Relaxed crystal structures

Li3VO4 (Pnma), relaxed in r2SCAN:
{"group": "Pnma", "cell": {"a": 10.796, "b": 6.296, "c": 5.049}, "sites": [["Li", "4c", 0.079, 0.25, 0.193], ["Li", "8d", 0.1665, 0.5041, 0.812], ["V", "4c", 0.4142, 0.25, 0.817], ["O", "4c", 0.0636, 0.25, 0.794], ["O", "4c", 0.4136, 0.25, 0.1573], ["O", "8d", 0.1615, 0.5276, 0.2073]]}

KBaVO4 (Pnma), relaxed in r2SCAN:
{"group": "Pnma", "cell": {"a": 7.775, "b": 5.885, "c": 10.39}, "sites": [["K", "4c", 0.661, 0.25, 0.4229], ["Ba", "4c", 0.9929, 0.25, 0.695], ["V", "4c", 0.2305, 0.25, 0.4178], ["O", "4c", 0.0116, 0.25, 0.4236], ["O", "4c", 0.3076, 0.25, 0.5728], ["O", "8d", 0.2988, 0.0103, 0.34]]}

KBa2VO5 (I4/mcm), relaxed in r2SCAN:
{"group": "I4/mcm", "cell": {"a": 7.397, "c": 11.573}, "sites": [["K", "4a", 0, 0, 0.25], ["Ba", "8h", 0.1876, 0.6876, 0], ["V", "4b", 0, 0.5, 0.25], ["O", "4c", 0, 0, 0], ["O", "16l", 0.129, 0.629, 0.6592]]}

KBa2VO5 (Cc), relaxed in r2SCAN:
{"group": "Ia", "cell": {"a": 7.253, "b": 7.261, "c": 11.899, "beta": 90.35}, "sites": [["K", "4a", 0.18, 0.4369, 0], ["Ba", "4a", 0.8139, 0.0783, 0.0021], ["Ba", "4a", -0.0071, 0.7477, 0.2375], ["V", "4a", -0.0027, 0.2521, 0.2531], ["O", "4a", -0.0061, 0.7778, 0.0273], ["O", "4a", 0.8627, 0.378, 0.1637], ["O", "4a", 0.1317, 0.1101, 0.1732], ["O", "4a", 0.1295, 0.3962, 0.335], ["O", "4a", 0.8592, 0.1267, 0.3398]]}

NaBa2VO5 (Cc), relaxed in r2SCAN:
{"group": "Ia", "cell": {"a": 7.161, "b": 7.147, "c": 11.754, "beta": 90.14}, "sites": [["Na", "4a", 0.175, 0.4567, 0.005], ["Ba", "4a", 0.7421, 0.077, 0.0053], ["Ba", "4a", 0.918, 0.7452, 0.2447], ["V", "4a", 0.9199, 0.2482, 0.2567], ["O", "4a", -0.0832, 0.761, 0.0219], ["O", "4a", 0.7814, 0.3756, 0.1673], ["O", "4a", 0.0533, 0.1024, 0.1751], ["O", "4a", 0.0539, 0.396, 0.3378], ["O", "4a", 0.7799, 0.1224, 0.3454]]}

NaBa2VO5 (P21/m), relaxed in r2SCAN:
{"group": "P2_1/m", "cell": {"a": 7.163, "b": 6.054, "c": 7.502, "beta": 113.33}, "sites": [["Na", "2e", 0.1381, 0.25, 0.8599], ["Ba", "2e", 0.1599, 0.25, 0.3364], ["Ba", "2e", 0.6894, 0.25, 0.9158], ["V", "2e", 0.6591, 0.25, 0.3432], ["O", "2a", 0, 0, 0], ["O", "4f", 0.7912, 0.0227, 0.3248], ["O", "2e", 0.4289, 0.25, 0.1486], ["O", "2e", 0.6191, 0.25, 0.5534]]}

NaBa2VO5 (P21/m), relaxed in r2SCANh:
{"group": "P2_1/m", "cell": {"a": 7.155, "b": 6.043, "c": 7.486, "beta": 113.3}, "sites": [["Na", "2e", 0.1388, 0.25, 0.8602], ["Ba", "2e", 0.1593, 0.25, 0.3359], ["Ba", "2e", 0.6897, 0.25, 0.9156], ["V", "2e", 0.6589, 0.25, 0.3431], ["O", "2a", 0, 0, 0], ["O", "4f", 0.7905, 0.0234, 0.3245], ["O", "2e", 0.4294, 0.25, 0.1491], ["O", "2e", 0.6193, 0.25, 0.5529]]}

Na2Ba4V2O9(O2) (P-1), relaxed in r2SCANh:
{"group": "P-1", "cell": {"a": 7.406, "b": 6.178, "c": 7.58, "alpha": 91.47, "beta": 114.67, "gamma": 90.48}, "sites": [["Na", "2i", 0.1526, 0.2753, 0.851], ["Ba", "2i", 0.191, 0.3123, 0.3596], ["Ba", "2i", 0.701, 0.2314, 0.9157], ["V", "2i", 0.6495, 0.214, 0.3373], ["O", "1c", 0, 0.5, 0], ["O", "2i", -0.0178, -0.0074, 0.8975], ["O", "2i", 0.7224, -0.0447, 0.3291], ["O", "2i", 0.8098, 0.3999, 0.3129], ["O", "2i", 0.425, 0.2391, 0.1455], ["O", "2i", 0.6206, 0.2775, 0.5444]]}

Ba7V4O17 (R-3m), relaxed in r2SCAN:
{"group": "R-3m", "cell": {"a": 7.873, "c": 28.433}, "sites": [["Ba", "3b", 0, 0, 0.5], ["Ba", "18h", 0.8345, 0.1655, 0.0666], ["V", "6c", 0, 0, 0.3784], ["V", "6c", 0, 0, 0.1563], ["O", "3a", 0, 0, 0], ["O", "6c", 0, 0, 0.3181], ["O", "6c", 0, 0, 0.2167], ["O", "18h", 0.117, 0.883, 0.3994], ["O", "18h", 0.1154, 0.8846, 0.1326]]}

Ca7V4O17 (R-3m), relaxed in r2SCAN:
{"group": "R-3m", "cell": {"a": 7.088, "c": 27.261}, "sites": [["Ca", "3b", 0, 0, 0.5], ["Ca", "18h", 0.8304, 0.1696, 0.0674], ["V", "6c", 0, 0, 0.3746], ["V", "6c", 0, 0, 0.1532], ["O", "3a", 0, 0, 0], ["O", "6c", 0, 0, 0.312], ["O", "6c", 0, 0, 0.2157], ["O", "18h", 0.1293, 0.8707, 0.3958], ["O", "18h", 0.1275, 0.8725, 0.1278]]}

NaBa2VO5 (Pnma), relaxed in r2SCAN:
{"group": "Pnma", "cell": {"a": 6.356, "b": 7.663, "c": 12.104}, "sites": [["Na", "4c", 0.2713, 0.25, 0.3873], ["Ba", "8d", 0.2645, 0.0153, 0.1534], ["V", "4c", 0.7902, 0.25, 0.6005], ["O", "4c", 0.0354, 0.25, 0.2412], ["O", "4c", 0.9812, 0.25, 0.5003], ["O", "4c", 0.9196, 0.25, 0.7257], ["O", "8d", 0.6509, 0.0614, 0.5853]]}

NaBa2VO5 (Pnma), relaxed in r2SCAN:
{"group": "Pnma", "cell": {"a": 7.803, "b": 10.143, "c": 7.835}, "sites": [["Na", "4c", 0.4961, 0.25, 0.0123], ["Ba", "8d", 0.3012, 0.0152, 0.7307], ["V", "4c", 0.0198, 0.25, 0.0108], ["O", "4b", 0, 0, 0.5], ["O", "8d", 0.916, 0.1113, 0.076], ["O", "4c", 1.0289, 0.25, 0.7908], ["O", "4c", 0.2174, 0.25, 0.0998]]}
